Relaxed structures: P63/mmc Ti2AlN(10-10) on P63mc ZnO(10-10)

2 cells of Ti2AlN(10-10) on 5 of ZnO(10-10), with [1-210] along [1-21-3]; the film is strained by +4.6% and −0.7% in the plane and −0.3% along its normal. The learned potential PET-MAD placed the film on the substrate, for up to three pairs of terminations. DFT then relaxed up to 6 Å on each side of the interface, with the rest of the substrate held and the rest of the film rigid, and the same atoms of each slab alone.

The interface (20 Al, 20 N, 80 O, 40 Ti and 80 Zn atoms), relaxed in r2SCAN+rVV10:
240
Lattice="3.232 5.2019 0 -12.9282 5.2019 0 0 0 48" pbc="T T F"
O -4.851 3.217 6.645
O -1.619 3.217 6.645
O 1.613 3.217 6.645
O -8.083 8.418 6.645
O -4.851 8.418 6.645
Zn -11.319 5.027 6.969
Zn -8.087 5.027 6.969
Zn -4.855 5.027 6.969
Zn -1.623 5.027 6.969
Zn 1.609 5.027 6.969
Zn -6.467 2.608 7.447
Zn -3.235 2.608 7.447
Zn -0.003 2.608 7.447
Zn -9.699 7.81 7.447
Zn -6.467 7.81 7.447
O -0.007 0.644 7.574
O -9.703 5.846 7.574
O -6.471 5.846 7.574
O -3.239 5.846 7.574
O -0.007 5.846 7.574
O -6.465 3.235 9.403
O -3.233 3.235 9.403
O -0.001 3.235 9.403
O -9.697 8.436 9.403
O -6.465 8.436 9.403
Zn -9.698 5.194 9.476
Zn -6.465 5.194 9.476
Zn -3.233 5.194 9.476
Zn -0.001 5.194 9.476
Zn -9.698 10.396 9.476
Zn -4.849 2.624 10.321
Zn -1.617 2.625 10.321
Zn 1.615 2.624 10.321
Zn -8.081 7.826 10.321
Zn -4.849 7.826 10.321
O -11.313 5.846 10.352
O -8.081 5.846 10.352
O -4.849 5.846 10.352
O -1.617 5.846 10.352
O 1.615 5.846 10.352
O -4.848 3.228 12.207
O -1.616 3.228 12.207
O 1.616 3.228 12.207
Zn -11.312 5.204 12.207
Zn -8.08 5.204 12.207
Zn -4.848 5.204 12.207
Zn -1.616 5.204 12.207
Zn 1.616 5.204 12.207
O -8.08 8.43 12.207
O -4.848 8.43 12.207
O 0 0.627 13.14
Zn -6.464 2.603 13.14
Zn -3.232 2.603 13.14
Zn 0 2.603 13.14
O -9.696 5.829 13.14
O -6.464 5.829 13.14
O -3.232 5.829 13.14
O 0 5.829 13.14
Zn -9.696 7.805 13.14
Zn -6.464 7.805 13.14
Zn 0 0.002 15.006
O -6.464 3.228 15.006
O -3.232 3.228 15.006
O 0 3.228 15.006
Zn -9.696 5.204 15.006
Zn -6.464 5.204 15.006
Zn -3.232 5.204 15.006
Zn 0 5.204 15.006
O -9.696 8.43 15.006
O -6.464 8.43 15.006
Zn -4.848 2.603 15.939
Zn -1.616 2.603 15.939
Zn 1.616 2.603 15.939
O -11.312 5.829 15.939
O -8.08 5.829 15.939
O -4.848 5.829 15.939
O -1.616 5.829 15.939
O 1.616 5.829 15.939
Zn -8.08 7.805 15.939
Zn -4.848 7.805 15.939
O -4.848 3.228 17.805
O -1.616 3.228 17.805
O 1.616 3.228 17.805
Zn -11.312 5.204 17.805
Zn -8.08 5.204 17.805
Zn -4.848 5.204 17.805
Zn -1.616 5.204 17.805
Zn 1.616 5.204 17.805
O -8.08 8.43 17.805
O -4.848 8.43 17.805
O 0 0.627 18.738
Zn -6.464 2.603 18.738
Zn -3.232 2.603 18.738
Zn 0 2.603 18.738
O -9.696 5.829 18.738
O -6.464 5.829 18.738
O -3.232 5.829 18.738
O 0 5.829 18.738
Zn -9.696 7.805 18.738
Zn -6.464 7.805 18.738
Zn 0 0.002 20.604
O -6.464 3.228 20.604
O -3.232 3.228 20.604
O 0 3.228 20.604
Zn -9.696 5.204 20.604
Zn -6.464 5.204 20.604
Zn -3.232 5.204 20.604
Zn 0 5.204 20.604
O -9.696 8.43 20.604
O -6.464 8.43 20.604
Zn -4.848 2.603 21.537
Zn -1.616 2.603 21.537
Zn 1.616 2.603 21.537
O -11.312 5.829 21.537
O -8.08 5.829 21.537
O -4.848 5.829 21.537
O -1.616 5.829 21.537
O 1.616 5.829 21.537
Zn -8.08 7.805 21.537
Zn -4.848 7.805 21.537
O -4.835 3.175 23.431
O -1.608 3.228 23.427
O 1.599 3.277 23.387
Zn -4.803 5.148 23.37
Zn -11.359 5.213 23.384
Zn -8.102 5.176 23.373
Zn -1.587 5.212 23.417
Zn 1.614 5.253 23.424
O -8.089 8.449 23.368
O -4.821 8.412 23.387
Zn -6.473 7.721 24.179
Zn -9.706 7.814 24.245
Zn -3.208 2.571 24.334
O -6.441 5.764 24.256
O -9.723 5.857 24.255
Zn -3.242 7.725 24.29
O 0.006 0.689 24.361
Zn 0.028 2.66 24.353
O -3.232 5.766 24.379
O 0.003 5.805 24.425
O -6.452 8.432 25.976
Zn -6.471 5.087 26.073
Zn -9.734 5.182 26.072
O -9.685 8.519 26.075
Zn -0.025 0.07 26.233
O -6.495 3.123 26.207
O -3.195 3.217 26.264
O 0.043 3.21 26.308
Zn -3.16 5.192 26.282
Zn -0.001 5.201 26.378
O -8.076 5.884 26.821
Zn -4.827 2.459 26.923
Zn -1.587 2.415 26.961
Zn -8.057 7.952 27.02
O -4.905 5.64 27.142
Zn -4.96 7.767 27.071
Zn -11.191 7.89 27.09
O -1.621 5.822 27.219
O 1.644 5.769 27.23
O -11.276 5.914 27.154
Al -8.101 5.776 28.637
Ti -5.246 5.747 29.036
Al -6.488 8.384 29.019
Ti -10.912 5.769 29.064
Ti -7 3.214 29.375
Ti -9.18 8.341 29.409
N -5.135 3.807 29.878
N -12.613 5.119 29.944
N -3.569 6.427 29.946
N -11.059 7.738 29.86
Ti 0.239 1.789 30.817
Ti 1.825 4.43 30.802
Ti -3.491 4.541 30.81
Ti -1.854 7.111 30.797
Al -8.882 4.553 31.094
Al -7.292 6.963 31.08
Al -2.431 1.86 31.685
Ti -6.201 4.466 31.691
Al -0.821 4.473 31.687
Ti -9.976 7.049 31.681
Ti -4.624 7.119 31.676
Ti -8.33 9.611 31.68
N -6.034 2.513 32.518
N -4.413 5.118 32.515
N -11.768 6.412 32.521
N -10.149 9.017 32.521
Ti -0.585 0.54 33.382
Ti -4.279 3.174 33.387
Ti 1.027 3.155 33.383
Ti -2.669 5.791 33.38
Al -6.477 8.365 33.44
Al -8.09 5.768 33.481
Ti -7.035 3.162 34.217
Al -1.625 3.166 34.201
Ti -10.771 5.775 34.214
Ti -5.411 5.755 34.213
Al -0.011 5.764 34.203
Ti -9.149 8.372 34.217
N -5.263 3.812 35.083
N -12.533 5.118 35.083
N -3.647 6.413 35.083
N -10.917 7.719 35.083
Ti 0.233 1.837 35.936
Ti 1.849 4.437 35.936
Al -8.896 4.474 35.938
Ti -3.49 4.489 35.934
Al -7.28 7.074 35.938
Ti -1.874 7.09 35.934
Al -2.435 1.865 36.749
Al -0.819 4.466 36.749
Ti -6.24 4.438 36.783
Ti -4.624 7.039 36.783
Ti -9.944 7.092 36.785
Ti -8.328 9.693 36.785
N -6.094 2.504 37.635
N -4.478 5.104 37.635
N -11.701 6.424 37.636
N -10.085 9.025 37.636
Ti -0.566 0.576 38.462
Ti -4.302 3.145 38.461
Ti 1.05 3.177 38.462
Ti -2.686 5.746 38.461
Al -8.083 5.776 38.495
Al -6.467 8.377 38.495
Al -1.623 3.162 39.215
Al -0.007 5.763 39.215
Ti -7.017 3.084 39.367
Ti -5.401 5.686 39.367
Ti -10.775 5.842 39.369
Ti -9.159 8.443 39.369
N -5.298 3.779 40.266
N -12.493 5.149 40.264
N -3.682 6.38 40.266
N -10.877 7.749 40.264
Ti 0.253 1.9 40.866
Ti -3.498 4.424 40.863
Ti 1.869 4.501 40.866
Ti -1.882 7.025 40.863
Al -2.433 1.864 41.576
Al -0.817 4.465 41.576

The strained slab of P63/mmc Ti2AlN(10-10) alone (20 Al, 20 N and 40 Ti atoms), relaxed in r2SCAN+rVV10:
80
Lattice="3.232 5.2019 0 -12.9282 5.2019 0 0 0 26.88" pbc="T T F"
Al -8.092 5.753 6.88
Al -6.476 8.354 6.879
Ti -7.038 3.184 7.625
Ti -10.763 5.721 7.625
Ti -5.421 5.785 7.625
Ti -9.147 8.322 7.625
N -5.209 3.814 8.244
N -12.592 5.091 8.243
N -3.593 6.414 8.244
N -10.976 7.692 8.243
Ti 0.266 1.769 9.163
Ti 1.882 4.37 9.163
Ti -3.522 4.535 9.163
Ti -1.906 7.136 9.163
Al -8.9 4.453 9.3
Al -7.284 7.053 9.3
Al -2.436 1.851 10.03
Ti -6.237 4.482 10.038
Al -0.82 4.452 10.03
Ti -9.948 7.024 10.038
Ti -4.621 7.083 10.038
Ti -8.332 9.625 10.038
N -6.051 2.509 10.88
N -4.435 5.11 10.88
N -11.749 6.396 10.88
N -10.133 8.997 10.88
Ti -0.586 0.537 11.737
Ti 1.03 3.138 11.737
Ti -4.287 3.165 11.737
Ti -2.671 5.766 11.737
Al -8.092 5.754 11.761
Al -6.476 8.355 11.761
Al -1.628 3.152 12.549
Al -0.012 5.753 12.549
Ti -7.033 3.141 12.574
Ti -5.417 5.742 12.574
Ti -10.768 5.764 12.574
Ti -9.152 8.365 12.574
N -5.265 3.799 13.438
N -12.535 5.105 13.438
N -3.649 6.4 13.438
N -10.919 7.706 13.438
Ti 0.231 1.824 14.291
Ti 1.847 4.425 14.291
Al -8.898 4.461 14.293
Ti -3.491 4.476 14.289
Al -7.282 7.062 14.293
Ti -1.875 7.077 14.289
Al -2.436 1.852 15.104
Ti -6.242 4.425 15.138
Al -0.82 4.453 15.104
Ti -4.626 7.026 15.138
Ti -9.945 7.079 15.14
Ti -8.329 9.68 15.14
N -6.096 2.491 15.99
N -4.48 5.092 15.99
N -11.703 6.411 15.991
N -10.087 9.012 15.991
Ti -0.568 0.563 16.817
Ti -4.303 3.132 16.816
Ti 1.048 3.164 16.817
Ti -2.687 5.733 16.816
Al -8.085 5.763 16.85
Al -6.469 8.364 16.85
Al -1.625 3.15 17.57
Al -0.009 5.75 17.57
Ti -7.019 3.072 17.721
Ti -5.402 5.673 17.721
Ti -10.777 5.829 17.724
Ti -9.161 8.43 17.724
N -5.3 3.766 18.621
N -12.495 5.136 18.619
N -3.684 6.367 18.621
N -10.879 7.737 18.619
Ti 0.251 1.887 19.221
Ti -3.5 4.412 19.218
Ti 1.867 4.488 19.221
Ti -1.884 7.013 19.218
Al -2.435 1.851 19.931
Al -0.819 4.452 19.931
